Relaxed structures from a DFT study of interstitial H in amorphous Ga-Zn oxide (Ga:Zn = 1:1)

They can include metastable forms and reference structures, such as a clean host or a free molecule. Learned potentials proposed many of the starting structures, and made any amorphous part.

A periodic cell (Ga36HO90Zn36, charge -1), relaxed in HSE06:
163
Lattice="12.7133 0 0 0 12.7133 0 0 0 12.7133" pbc="T T T"
Zn 3.651 8.994 0.022
O 2.917 1.518 0.112
Zn 2.635 12.176 0.078
Ga 4.356 6.06 0.327
Ga 6.896 9.207 0.396
O 7.984 10.696 0.402
O 9.714 3.395 0.478
H 8.412 5.86 0.494
O 5.213 9.872 0.592
O 12.525 9.121 0.705
Zn 5.035 1.806 0.831
Ga 1.403 2.336 0.8
O 2.902 5.011 0.79
O 0.378 6.484 0.821
O 6.995 2.592 1.042
O 5.794 12.62 0.98
Zn 12.297 12.304 1.06
Ga 7.702 12.385 1.074
O 10.691 11.28 1.351
O 0.081 1.325 1.491
Ga 6.312 4.229 1.459
O 2.981 8.119 1.633
Zn 9.433 4.951 1.68
Zn 1.145 7.959 1.806
O 3.13 11.425 1.835
Zn 9.335 8.234 1.851
O 7.441 8.374 1.94
Ga 4.944 11.158 1.89
O 5.121 6.368 2.046
O 4.769 3.333 2.17
O 10.354 6.625 2.182
Ga 11.747 9.847 2.291
O 1.743 3.112 2.428
Ga 3.095 4.281 2.674
O 0.194 11.189 2.652
O 7.426 4.899 2.763
Zn 6.948 6.774 2.791
O 8.204 12.628 2.784
Ga 3.823 7.303 3.014
O 10.088 9.533 3.166
Zn 9.831 11.672 3.22
O 12.61 8.314 3.305
Ga 1.877 11.317 3.257
Zn 0.706 1.608 3.385
O 9.846 4.008 3.44
O 5.928 10.789 3.357
O 2.768 5.896 3.563
Ga 11.511 6.814 3.55
O 12.503 5.305 3.812
Ga 5.154 2.519 3.864
O 4.925 0.748 3.981
Zn 6.656 12.506 3.969
O 1.833 0.224 4.067
Ga 8.191 3.812 4.186
O 2.078 9.746 4.24
O 4.565 8.355 4.288
Zn 6.373 9.183 4.28
Ga 11.415 3.955 4.366
O 6.839 2.634 4.52
O 3.767 3.532 4.467
O 12.149 2.342 4.601
O 7.617 7.631 4.552
Zn 9.488 8.574 4.782
Zn 1.393 5.613 4.876
O 10.511 12.211 4.929
Zn 0.512 8.905 5.133
Zn 3.367 0.352 5.152
O 10.819 7.246 5.203
Ga 3.564 9.59 5.261
Zn 10.834 1.252 5.538
O 9.192 2.447 5.741
O 8.153 4.924 5.708
O 3.844 11.295 5.776
O 7.081 12.422 5.947
Ga 3.092 3.37 6.147
Ga 7.47 6.59 6.061
O 0.965 7.111 6.136
Zn 7.484 1.612 6.162
O 1.497 4.187 6.168
O 11.178 4.521 6.246
O 9.511 9.777 6.237
O 6.257 9.622 6.272
Zn 11.137 10.983 6.262
O 0.062 10.045 6.584
Zn 5.495 11.484 6.627
O 3.083 1.606 6.695
Ga 9.468 3.98 6.715
Zn 11.678 6.427 6.691
Zn 8.147 11.005 6.658
O 5.7 6.665 6.804
O 3.525 8.589 6.902
Zn 0.002 3.377 7.098
O 4.48 3.866 7.308
O 11.503 1.892 7.355
Ga 5.364 8.451 7.352
O 8.378 7.033 7.55
Ga 2.195 7.418 7.463
O 6.875 2.098 7.946
Zn 9.115 8.728 7.924
Ga 4.921 5.474 8.005
Zn 5.006 2.177 8.108
O 10.849 11.876 8.091
Zn 0.983 10.375 8.205
Zn 2.22 1.171 8.36
O 8.951 4.057 8.44
O 3.142 6.061 8.387
O 8.157 10.366 8.516
O 5.122 11.202 8.518
Ga 10.881 0.893 8.721
O 11.756 6.29 8.651
O 1.301 8.312 8.804
O 2.038 11.902 8.784
O 1.071 3.609 8.853
O 10.776 8.957 8.884
Zn 7.929 5.762 8.967
O 5.769 8.661 9.135
Ga 8.128 2.576 9.193
O 4.049 1.057 9.276
Ga 12.221 7.941 9.318
Ga 6.563 10.367 9.353
O 9.133 1.03 9.46
Ga 2.39 4.711 9.534
O 6.017 5.537 9.496
Ga 10.884 10.675 9.461
Ga 3.756 11.904 9.474
Ga 10.798 5.403 10.033
O 12.669 10.623 10.018
O 11.987 1.047 10.156
O 1.729 1.536 10.332
Ga 0.176 2.698 10.251
O 11.262 3.626 10.255
O 3.747 3.721 10.294
O 9.196 6.237 10.252
Zn 0.693 12.461 10.462
Zn 5.768 7.32 10.58
O 6.922 11.703 10.602
Zn 2.163 7.657 10.685
Ga 8.6 12.448 10.725
O 7.611 3.162 10.837
O 1.695 5.807 10.841
Ga 3.471 1.95 10.947
O 9.944 11.238 10.91
Zn 5.723 3.86 10.952
O 12.551 8.149 11.094
O 3.855 11.869 11.289
O 2.27 9.352 11.506
O 5.226 1.876 11.595
Zn 5.603 12.624 11.633
O 4.142 7.266 11.686
O 7.138 8.118 11.672
O 11.323 5.76 11.796
Ga 0.534 9.869 11.755
Zn 8.69 6.933 11.952
O 0.595 3.503 12.231
O 8.414 0.666 12.343
Zn 11.247 3.849 12.256
O 0.799 11.693 12.303
Ga 8.283 2.538 12.466
O 5.75 4.942 12.579
Ga 1.295 5.262 12.565
Ga 11.693 7.394 12.603
Zn 9.832 10.296 12.609
O 10.02 8.321 12.685

A periodic cell (Ga36HO90Zn36, charge +1), relaxed in r2SCAN:
163
Lattice="12.7133 0 0 0 12.7133 0 0 0 12.7133" pbc="T T T"
Zn 3.657 8.989 0.032
Zn 9.875 10.488 0.004
O 2.937 1.51 0.124
Zn 2.641 12.152 0.12
Ga 6.934 9.328 0.207
O 9.685 3.608 0.423
Ga 4.477 6.063 0.403
O 5.242 9.879 0.566
O 8.024 10.763 0.565
O 0.345 6.396 0.748
O 12.49 9.062 0.703
Zn 4.997 1.805 0.849
Ga 1.423 2.34 0.815
O 3.003 5 0.808
O 5.793 12.648 1.008
O 7.045 2.536 1.103
Zn 12.376 12.312 1.088
Ga 7.696 12.497 1.153
O 7.495 7.948 1.274
O 10.733 11.373 1.447
O 0.095 1.343 1.517
Ga 6.369 4.174 1.519
O 2.956 8.098 1.627
Zn 9.325 8.219 1.628
Zn 9.569 4.864 1.848
Zn 1.116 7.876 1.773
O 3.168 11.368 1.845
Ga 4.992 11.149 1.897
O 10.408 6.609 1.954
O 4.81 3.314 2.206
O 5.125 6.345 2.164
Ga 11.751 9.824 2.299
O 1.757 3.134 2.438
O 0.235 11.14 2.632
Ga 3.13 4.28 2.716
O 7.586 4.942 2.689
Zn 6.938 6.847 2.721
O 8.217 0.013 2.867
O 10.031 9.432 3.019
Ga 3.791 7.324 3.05
Zn 9.866 11.786 3.217
O 12.595 8.28 3.297
O 6.05 10.777 3.32
Ga 1.907 11.293 3.255
Zn 0.76 1.608 3.412
O 9.893 3.927 3.529
Ga 11.457 6.799 3.467
O 2.737 5.905 3.57
O 12.476 5.306 3.765
Ga 5.154 2.481 3.912
O 1.886 0.209 4.038
O 4.951 0.707 4.054
Zn 6.684 12.493 4.068
Ga 8.201 3.81 4.211
O 4.525 8.412 4.303
O 2.021 9.768 4.324
Ga 11.49 3.925 4.42
O 7.587 7.663 4.44
Zn 6.32 9.235 4.371
O 3.761 3.513 4.484
O 6.847 2.654 4.565
O 12.208 2.307 4.657
Zn 9.472 8.633 4.701
Zn 1.364 5.601 4.857
O 10.525 12.215 4.949
O 10.685 7.182 5.102
Zn 0.465 8.883 5.143
Zn 3.374 0.305 5.199
Ga 3.514 9.607 5.324
Zn 10.851 1.254 5.593
O 8.186 4.931 5.725
O 9.211 2.44 5.87
O 3.891 11.282 5.884
Ga 7.476 6.609 5.972
O 0.882 7.087 6.119
O 7.061 12.45 6.077
Zn 7.474 1.646 6.246
Ga 3.048 3.313 6.155
O 1.491 4.221 6.187
O 9.487 9.784 6.216
O 11.231 4.514 6.271
O 6.28 9.59 6.305
Zn 11.137 10.987 6.259
O 2.871 1.557 6.647
Zn 11.65 6.442 6.595
Ga 9.514 4.02 6.748
O 5.704 6.603 6.707
O 12.642 9.894 6.689
Zn 8.163 11.057 6.775
Zn 5.521 11.427 6.817
O 3.465 8.541 6.91
Zn 0.058 3.33 7.124
O 4.46 3.78 7.306
Ga 5.319 8.386 7.291
O 11.553 1.854 7.391
Ga 2.137 7.35 7.446
O 8.403 7.012 7.494
Zn 9.067 8.738 7.824
Ga 4.904 5.426 7.92
O 6.97 2.371 8.006
O 10.777 11.822 8.11
Zn 0.977 10.306 8.228
Zn 5.11 2.259 8.31
O 3.139 6.022 8.344
Zn 2.255 1.069 8.351
O 9.157 4.235 8.558
O 11.534 6.329 8.588
O 8.17 10.303 8.59
Ga 10.908 0.856 8.748
O 5.18 11 8.683
Zn 7.789 5.773 8.821
O 1.192 8.233 8.778
O 2.057 11.792 8.849
O 1.024 3.662 8.904
O 5.788 8.474 9.025
O 4.113 0.973 9.234
Ga 8.254 2.689 9.266
O 10.451 8.823 9.311
Ga 12.119 7.903 9.351
O 9.165 1.087 9.485
Ga 2.437 4.669 9.522
O 5.987 5.476 9.454
Ga 10.806 10.663 9.513
Ga 3.803 11.808 9.517
Ga 6.645 10.142 9.602
Ga 10.697 5.238 9.858
O 12.599 10.522 10.017
O 12.025 0.97 10.18
O 3.803 3.648 10.244
O 1.771 1.492 10.291
Ga 0.201 2.641 10.26
O 11.234 3.523 10.275
O 8.943 6.302 10.33
Zn 0.736 12.387 10.448
Zn 5.728 7.295 10.496
O 6.95 11.748 10.632
Zn 2.017 7.657 10.663
Zn 9.077 8.271 10.828
Ga 8.59 12.527 10.759
Ga 3.507 1.87 10.936
O 7.693 3.293 10.89
O 1.834 5.789 10.862
Zn 5.729 3.851 10.992
O 9.918 11.292 10.962
O 12.617 8.052 11.095
O 7.203 8.835 11.114
H 8.724 5.854 11.161
O 3.854 11.931 11.335
O 2.28 9.322 11.49
O 5.269 1.891 11.606
O 11.124 5.791 11.617
Zn 5.631 12.626 11.659
O 4.369 7.311 11.807
Ga 0.524 9.826 11.78
O 0.616 3.507 12.219
Zn 11.309 3.932 12.249
O 0.81 11.652 12.3
O 8.483 0.72 12.401
Ga 8.31 2.578 12.508
O 10.064 8.483 12.47
O 5.887 4.949 12.629
Ga 1.42 5.231 12.574
Ga 11.645 7.32 12.56

A periodic cell (Ga36HO90Zn36, charge +1), relaxed in HSE06:
163
Lattice="12.7133 0 0 0 12.7133 0 0 0 12.7133" pbc="T T T"
Zn 3.664 8.959 0.044
Zn 9.869 10.496 0.017
O 2.926 1.515 0.113
Zn 2.646 12.157 0.121
Ga 6.934 9.323 0.205
O 9.691 3.596 0.417
Ga 4.486 6.052 0.415
O 5.245 9.875 0.562
O 8.017 10.761 0.56
O 0.35 6.404 0.732
O 12.486 9.066 0.689
Zn 4.99 1.796 0.846
Ga 1.421 2.343 0.814
O 3.006 5.003 0.817
O 5.792 12.641 1.001
O 7.048 2.53 1.095
Zn 12.383 12.307 1.086
Ga 7.69 12.491 1.147
O 7.495 7.944 1.268
O 0.099 1.341 1.511
Ga 6.372 4.156 1.521
O 10.732 11.379 1.46
O 2.952 8.097 1.648
Zn 9.332 8.179 1.608
Zn 1.11 7.881 1.766
O 3.173 11.374 1.848
Zn 9.576 4.828 1.862
Ga 4.992 11.142 1.887
O 10.4 6.574 1.971
O 4.818 3.306 2.211
O 5.123 6.344 2.172
Ga 11.745 9.817 2.292
O 1.771 3.128 2.433
O 0.245 11.12 2.61
Ga 3.138 4.272 2.718
O 7.578 4.932 2.69
Zn 6.938 6.842 2.713
O 8.206 0.015 2.857
O 10.046 9.384 2.992
Ga 3.787 7.312 3.057
Zn 9.888 11.866 3.211
O 12.596 8.276 3.292
O 6.041 10.769 3.312
Ga 1.904 11.29 3.25
Zn 0.757 1.61 3.408
Ga 11.45 6.808 3.468
O 9.875 3.903 3.55
O 2.746 5.89 3.577
O 12.457 5.311 3.781
Ga 5.163 2.484 3.918
O 1.874 0.2 4.033
O 4.951 0.717 4.052
Zn 6.673 12.48 4.064
Ga 8.18 3.827 4.215
O 4.509 8.407 4.308
O 2.019 9.775 4.327
Ga 11.476 3.928 4.429
O 7.573 7.66 4.442
Zn 6.298 9.231 4.379
O 3.774 3.514 4.484
O 12.206 2.319 4.648
O 6.849 2.66 4.578
Zn 9.474 8.637 4.688
Zn 1.359 5.594 4.852
O 10.565 12.23 4.94
O 10.688 7.19 5.104
Zn 0.47 8.883 5.142
Zn 3.366 0.308 5.186
Ga 3.507 9.607 5.324
Zn 10.871 1.264 5.606
O 8.18 4.936 5.729
O 9.219 2.423 5.916
O 3.885 11.281 5.87
Ga 7.465 6.614 5.973
O 0.89 7.083 6.12
O 7.051 12.442 6.072
Ga 3.059 3.321 6.152
O 1.499 4.213 6.182
O 9.479 9.792 6.2
Zn 7.479 1.634 6.258
O 11.22 4.509 6.278
O 6.265 9.593 6.311
Zn 11.126 10.995 6.269
O 2.897 1.567 6.646
Zn 11.657 6.435 6.585
Ga 9.503 4.017 6.749
O 5.7 6.614 6.717
O 12.643 9.905 6.68
Zn 8.132 11.034 6.774
Zn 5.501 11.432 6.819
O 3.46 8.543 6.908
Zn 0.063 3.339 7.13
O 4.46 3.8 7.305
Ga 5.311 8.393 7.301
O 11.6 1.831 7.404
Ga 2.137 7.352 7.445
O 8.382 7.025 7.492
Zn 9.079 8.744 7.811
Ga 4.901 5.439 7.927
O 6.958 2.342 8.021
O 10.781 11.824 8.127
Zn 0.971 10.317 8.22
Zn 2.261 1.056 8.339
Zn 5.094 2.272 8.305
O 3.136 6.027 8.347
O 9.141 4.223 8.553
O 11.527 6.343 8.587
O 8.155 10.289 8.584
O 5.179 11.021 8.689
Ga 10.914 0.858 8.754
Zn 7.802 5.769 8.819
O 1.187 8.233 8.769
O 2.058 11.797 8.847
O 1.025 3.683 8.914
O 5.747 8.498 9.038
O 4.106 0.978 9.237
Ga 8.246 2.679 9.264
Ga 12.116 7.915 9.34
O 10.456 8.834 9.304
O 5.992 5.493 9.447
O 9.172 1.089 9.49
Ga 2.444 4.675 9.529
Ga 10.814 10.667 9.525
Ga 3.799 11.817 9.519
Ga 6.638 10.147 9.6
Ga 10.713 5.253 9.862
O 12.604 10.525 10.021
O 12.024 0.985 10.188
O 3.809 3.647 10.234
O 1.768 1.505 10.279
Ga 0.204 2.65 10.253
O 11.244 3.542 10.269
O 8.955 6.296 10.329
Zn 5.73 7.302 10.499
Zn 0.733 12.4 10.451
Zn 2 7.663 10.646
O 6.955 11.75 10.627
Zn 9.078 8.267 10.833
Ga 8.594 12.525 10.758
Ga 3.501 1.873 10.929
O 7.692 3.276 10.891
O 1.859 5.792 10.874
Zn 5.731 3.843 11.008
O 9.915 11.288 10.965
O 12.62 8.061 11.079
O 7.205 8.834 11.112
H 8.736 5.842 11.153
O 3.853 11.937 11.33
O 2.282 9.308 11.506
O 5.257 1.89 11.607
O 11.13 5.801 11.613
Zn 5.631 12.628 11.65
O 4.391 7.299 11.828
Ga 0.538 9.832 11.779
O 0.622 3.516 12.226
Zn 11.31 3.94 12.24
O 0.816 11.654 12.294
O 8.481 0.713 12.399
Ga 8.316 2.569 12.506
Ga 11.662 7.331 12.54
O 10.076 8.483 12.466
O 5.889 4.938 12.644
Ga 1.43 5.234 12.577

A periodic cell (Ga36HO90Zn36, charge +1), relaxed in r2SCAN:
163
Lattice="12.7133 0 0 0 12.7133 0 0 0 12.7133" pbc="T T T"
Zn 3.672 8.983 0.034
O 2.917 1.501 0.145
O 9.449 3.914 0.149
Zn 2.635 12.139 0.131
Ga 6.929 9.324 0.235
Ga 4.504 6.062 0.418
O 5.242 9.877 0.591
O 8.041 10.749 0.573
O 12.511 9.103 0.718
O 3.03 5.006 0.841
O 0.41 6.463 0.797
Zn 4.93 1.775 0.881
Ga 1.425 2.351 0.852
O 5.795 12.646 1.02
O 7.086 2.527 1.145
Zn 12.364 12.346 1.102
Ga 7.697 12.478 1.155
O 7.525 7.943 1.294
O 10.735 11.368 1.431
O 0.054 1.39 1.537
Ga 6.368 4.162 1.526
O 2.999 8.117 1.655
Zn 9.335 8.301 1.683
Zn 1.16 7.949 1.816
Zn 9.498 5.005 1.905
Ga 4.985 11.151 1.913
O 3.167 11.4 1.874
O 10.414 6.674 2.005
O 4.812 3.3 2.201
O 5.146 6.33 2.182
Ga 11.761 9.866 2.312
O 1.786 3.118 2.479
O 0.244 11.184 2.645
Ga 3.143 4.286 2.739
O 7.6 4.933 2.678
Zn 6.949 6.846 2.742
O 8.225 0.008 2.862
Ga 3.815 7.317 3.072
O 10.043 9.489 3.076
Zn 9.844 11.738 3.227
O 12.608 8.324 3.311
O 6.065 10.753 3.312
Ga 1.911 11.313 3.289
Zn 0.765 1.609 3.436
O 9.928 3.854 3.389
Ga 11.498 6.83 3.496
O 2.754 5.906 3.6
O 12.491 5.313 3.746
Ga 5.152 2.456 3.896
O 4.944 0.68 4.016
O 1.876 0.219 4.104
Zn 6.686 12.464 4.054
Ga 8.262 3.715 4.192
O 4.55 8.404 4.322
O 2.041 9.765 4.318
Ga 11.487 3.93 4.372
O 7.603 7.659 4.445
Zn 6.34 9.228 4.386
O 6.85 2.615 4.507
O 3.79 3.512 4.492
O 12.209 2.32 4.669
Zn 9.482 8.62 4.741
Zn 1.362 5.606 4.873
O 10.537 12.198 4.939
O 10.733 7.201 5.13
Zn 3.404 0.303 5.213
Zn 0.481 8.897 5.165
Ga 3.53 9.603 5.328
Zn 10.84 1.24 5.549
O 8.223 4.926 5.634
O 9.191 2.459 5.703
O 3.905 11.279 5.884
Ga 7.487 6.575 5.967
O 7.069 12.393 6.04
O 1.48 4.168 6.147
O 0.896 7.086 6.136
Zn 7.488 1.584 6.156
Ga 3.071 3.333 6.16
O 11.207 4.522 6.221
O 6.297 9.592 6.32
O 9.494 9.757 6.252
Zn 11.119 10.97 6.274
Zn 11.637 6.437 6.648
O 3.066 1.567 6.721
Ga 9.501 3.987 6.706
O 5.71 6.597 6.707
O 12.682 9.942 6.677
Zn 8.117 10.969 6.784
Zn 5.521 11.429 6.841
O 3.49 8.543 6.91
Zn 0.009 3.339 7.08
O 4.453 3.813 7.329
Ga 5.343 8.376 7.299
O 11.431 1.917 7.37
O 8.402 6.985 7.479
Ga 2.154 7.371 7.456
O 6.884 2.182 7.904
Ga 4.913 5.446 7.946
Zn 9.097 8.687 7.891
Zn 5.013 2.146 8.14
O 10.795 11.828 8.103
Zn 0.981 10.341 8.235
Zn 2.268 1.081 8.382
O 3.135 6.03 8.358
O 9.029 4.1 8.457
O 11.64 6.292 8.632
O 8.17 10.276 8.617
Ga 10.855 0.856 8.716
O 5.192 11.025 8.704
O 1.239 8.274 8.79
O 2.066 11.827 8.848
O 1.025 3.66 8.856
Zn 7.857 5.75 8.88
O 5.753 8.482 9.048
Ga 8.139 2.607 9.151
O 10.578 8.855 9.175
O 4.103 0.981 9.308
Ga 12.164 7.921 9.329
O 9.115 1.056 9.463
Ga 2.408 4.692 9.529
O 5.991 5.488 9.47
Ga 10.826 10.649 9.5
Ga 3.8 11.806 9.545
Ga 6.647 10.111 9.62
Ga 10.689 5.374 9.986
O 12.629 10.585 10.032
O 11.991 1.021 10.13
Ga 0.161 2.672 10.192
O 1.738 1.532 10.317
O 11.249 3.628 10.346
O 3.748 3.683 10.309
O 9.034 6.183 10.297
Zn 5.743 7.28 10.516
Zn 0.7 12.438 10.463
Zn 2.026 7.679 10.673
O 6.942 11.694 10.686
Ga 8.581 12.483 10.729
O 7.572 3.217 10.783
Zn 5.666 3.91 10.943
O 1.8 5.809 10.873
O 9.962 11.325 10.949
Ga 3.493 1.901 10.96
Zn 8.934 7.861 11.115
O 12.625 8.093 11.096
O 7.17 8.757 11.167
O 3.856 11.893 11.364
O 2.289 9.341 11.512
O 5.254 1.897 11.66
Zn 5.616 12.631 11.662
O 11.158 5.839 11.777
O 4.355 7.294 11.815
Ga 0.536 9.866 11.77
H 9.228 4.606 12.203
O 0.648 3.558 12.303
Zn 11.447 4.006 12.293
O 0.8 11.691 12.316
O 8.477 0.708 12.379
Ga 8.096 2.51 12.381
O 10.073 8.496 12.512
O 5.899 4.933 12.634
Ga 1.459 5.284 12.613
Ga 11.707 7.4 12.611
Zn 9.887 10.488 12.677

A periodic cell (Ga36HO90Zn36, charge +1), relaxed in HSE06:
163
Lattice="12.7133 0 0 0 12.7133 0 0 0 12.7133" pbc="T T T"
Zn 3.674 8.954 0.05
O 2.906 1.509 0.137
O 9.46 3.9 0.141
Zn 2.638 12.147 0.131
Ga 6.922 9.32 0.243
Ga 4.518 6.049 0.435
O 5.239 9.875 0.591
O 8.035 10.743 0.565
O 12.507 9.114 0.702
O 0.418 6.482 0.783
Zn 4.92 1.766 0.876
Ga 1.427 2.359 0.863
O 3.037 5.013 0.858
O 5.795 12.64 1.014
O 7.098 2.516 1.132
Zn 12.368 12.348 1.101
Ga 7.692 12.471 1.144
O 7.528 7.941 1.295
O 10.739 11.367 1.426
O 0.063 1.392 1.541
Ga 6.379 4.137 1.526
O 2.994 8.125 1.684
Zn 9.342 8.284 1.686
Zn 1.154 7.962 1.812
Zn 9.498 4.979 1.91
Ga 4.981 11.147 1.907
O 3.169 11.413 1.88
O 10.393 6.653 2.039
O 4.824 3.29 2.202
O 5.148 6.335 2.192
Ga 11.758 9.868 2.302
O 1.812 3.105 2.49
O 0.252 11.173 2.627
Ga 3.157 4.281 2.747
O 7.599 4.917 2.676
Zn 6.958 6.831 2.739
O 8.215 12.707 2.848
Ga 3.814 7.309 3.08
O 10.052 9.483 3.067
Zn 9.849 11.755 3.22
O 12.602 8.328 3.304
O 6.051 10.741 3.306
Ga 1.907 11.313 3.288
Zn 0.765 1.609 3.442
O 9.923 3.839 3.4
Ga 11.495 6.839 3.502
O 2.768 5.894 3.61
O 12.48 5.32 3.758
Ga 5.163 2.455 3.897
O 4.945 0.688 4.014
Zn 6.676 12.448 4.047
O 1.866 0.209 4.112
Ga 8.261 3.715 4.202
O 4.536 8.396 4.333
O 2.043 9.771 4.317
Ga 11.48 3.937 4.376
Zn 6.321 9.22 4.396
O 6.855 2.615 4.508
O 3.816 3.519 4.494
O 7.594 7.653 4.451
O 12.213 2.337 4.67
Zn 9.484 8.62 4.736
Zn 1.363 5.601 4.871
O 10.564 12.207 4.924
O 10.747 7.216 5.138
Zn 3.403 0.303 5.204
Zn 0.487 8.898 5.163
Ga 3.525 9.602 5.328
Zn 10.847 1.248 5.541
O 8.22 4.93 5.635
O 9.187 2.459 5.709
O 3.902 11.276 5.875
Ga 7.478 6.576 5.973
O 7.066 12.384 6.031
O 1.494 4.154 6.134
O 0.905 7.083 6.14
Zn 7.486 1.575 6.155
Ga 3.091 3.343 6.155
O 11.196 4.522 6.223
O 9.486 9.768 6.237
O 6.283 9.589 6.327
Zn 11.113 10.976 6.273
Zn 11.646 6.431 6.648
O 3.104 1.579 6.723
Ga 9.492 3.984 6.704
O 5.708 6.605 6.725
O 12.696 9.966 6.66
Zn 8.107 10.964 6.787
Zn 5.511 11.424 6.836
O 3.487 8.545 6.909
Zn 0.011 3.34 7.061
O 4.454 3.831 7.334
Ga 5.335 8.38 7.309
O 11.441 1.912 7.37
O 8.385 6.992 7.483
Ga 2.159 7.373 7.457
O 6.867 2.14 7.907
Zn 9.102 8.694 7.879
Ga 4.911 5.456 7.96
Zn 4.994 2.141 8.116
O 10.789 11.834 8.104
Zn 0.981 10.356 8.224
Zn 2.276 1.075 8.373
O 8.995 4.073 8.441
O 3.131 6.035 8.364
O 11.643 6.304 8.641
O 8.151 10.266 8.612
Ga 10.845 0.858 8.707
O 5.19 11.052 8.706
O 1.029 3.675 8.848
O 1.243 8.279 8.782
O 2.069 11.838 8.843
Zn 7.873 5.738 8.883
Ga 8.117 2.587 9.145
O 5.714 8.507 9.062
O 10.616 8.884 9.109
O 4.091 0.991 9.316
Ga 12.169 7.939 9.31
O 9.11 1.05 9.461
Ga 2.405 4.699 9.539
O 5.994 5.502 9.474
Ga 10.84 10.658 9.495
Ga 3.796 11.819 9.546
Ga 6.634 10.119 9.612
Ga 10.718 5.398 10.01
O 12.637 10.597 10.032
O 11.985 1.031 10.113
Ga 0.154 2.673 10.153
O 1.727 1.55 10.308
O 3.742 3.69 10.312
O 9.05 6.17 10.302
O 11.272 3.651 10.35
Zn 5.732 7.29 10.52
Zn 0.696 12.453 10.464
Zn 2.006 7.686 10.662
O 6.942 11.689 10.685
Ga 8.581 12.472 10.723
O 7.565 3.192 10.779
O 1.809 5.812 10.885
O 9.958 11.313 10.938
Ga 3.481 1.912 10.958
Zn 5.664 3.906 10.955
O 12.617 8.109 11.077
Zn 8.892 7.809 11.184
O 7.158 8.739 11.181
O 3.852 11.893 11.359
O 2.286 9.328 11.532
O 5.239 1.896 11.66
Zn 5.61 12.632 11.655
O 11.16 5.846 11.796
O 4.365 7.279 11.84
Ga 0.546 9.879 11.766
H 9.248 4.59 12.198
O 0.66 3.58 12.343
Zn 11.466 4.008 12.297
O 0.803 11.699 12.309
O 8.477 0.698 12.37
Ga 8.107 2.499 12.373
O 10.076 8.485 12.52
O 5.904 4.92 12.648
Ga 1.473 5.292 12.626
Ga 11.724 7.416 12.593
Zn 9.881 10.487 12.674
